Relaxed point defects in Hf3N2O3 (Cmc21)

Each is one defect in a periodic cell, named by the atoms that it adds and removes. Nearby atoms may have rearranged, and its site needn't be the most stable one. Unless it was free, the lattice is the bulk crystal's, which may come from another functional.

One Hf vacancy (Hf29N20O30), relaxed in r2SCAN:
79
Lattice="0 -10.4276 0 0 0 10.5571 -10.0786 15.6414 0" pbc="T T T"
N -2.006 -2.151 0.731
Hf -3.999 -1.498 0.722
N -8.076 3.055 0.722
N -4.108 3.053 0.707
Hf -6.067 3.715 0.735
N -5.989 8.265 0.741
N -10.063 8.414 0.694
Hf -7.95 8.942 0.786
Hf -10.077 14.131 0.763
Hf -2.126 -6.74 0.865
O -10.035 5.624 1.133
O -2.366 -4.746 1.219
O -7.688 10.899 1.216
O -4.038 0.419 1.252
O -6.017 5.644 1.264
N -10.046 9.368 1.482
Hf -2.054 -3.279 2.581
Hf -4.08 1.96 2.619
Hf -5.958 7.181 2.616
Hf -8.015 12.375 2.582
N -4.017 -2.478 2.705
N -6.075 2.775 2.704
N -2.219 2.781 2.695
O -7.835 8.067 2.706
N -10.075 13.092 2.671
O -2.001 -4.754 4.093
O -4.069 0.481 4.119
O -6.053 5.705 4.105
O -8.073 10.884 4.093
Hf -1.977 -6.787 4.508
O -2.032 -2.018 4.505
O -8.056 3.178 4.525
O -6.035 8.395 4.542
Hf -0.006 -1.746 4.65
Hf -4.04 -1.495 4.612
O -4.062 3.188 4.59
Hf -6.037 3.714 4.606
Hf -8.108 8.889 4.592
O -10.061 8.404 4.691
Hf -2.081 -3.818 6.016
N -0.008 -3.203 5.982
N -4.036 -3.133 6.033
Hf -4.022 1.476 6.028
N -6.052 2.081 6.044
N -2.02 2.072 6.046
Hf -6.049 6.68 6.027
N -8.05 7.292 6.048
Hf -8.004 11.851 6.019
Hf -0.009 -8.834 6.166
O 0 -0.45 6.269
O -4.014 -0.476 6.548
O -6.064 4.743 6.548
O -7.979 9.927 6.546
O -2.11 -5.704 6.577
Hf -2.048 -7.212 7.93
N -1.999 -2.776 7.943
Hf -4.017 -2.022 7.885
Hf -0.012 -2.028 7.859
N -8.092 2.441 7.941
Hf -6.056 3.193 7.885
Hf -8.027 8.409 7.924
N -4.034 2.471 7.982
N -10.073 7.674 7.999
N -6.042 7.674 7.982
O -0.014 -0.519 9.229
O -1.904 -5.767 9.418
O -4.025 -0.545 9.373
O -6.083 4.68 9.375
O -8.145 9.87 9.425
O -4.021 -3.263 9.743
O -0.004 -3.246 9.749
O -6.062 1.95 9.727
O -2.013 1.936 9.825
O -8.056 7.167 9.816
Hf -0.004 -9.075 9.941
Hf -2.022 -3.778 9.866
Hf -4.039 1.459 9.87
Hf -6.034 6.664 9.868
Hf -8.056 11.891 9.862
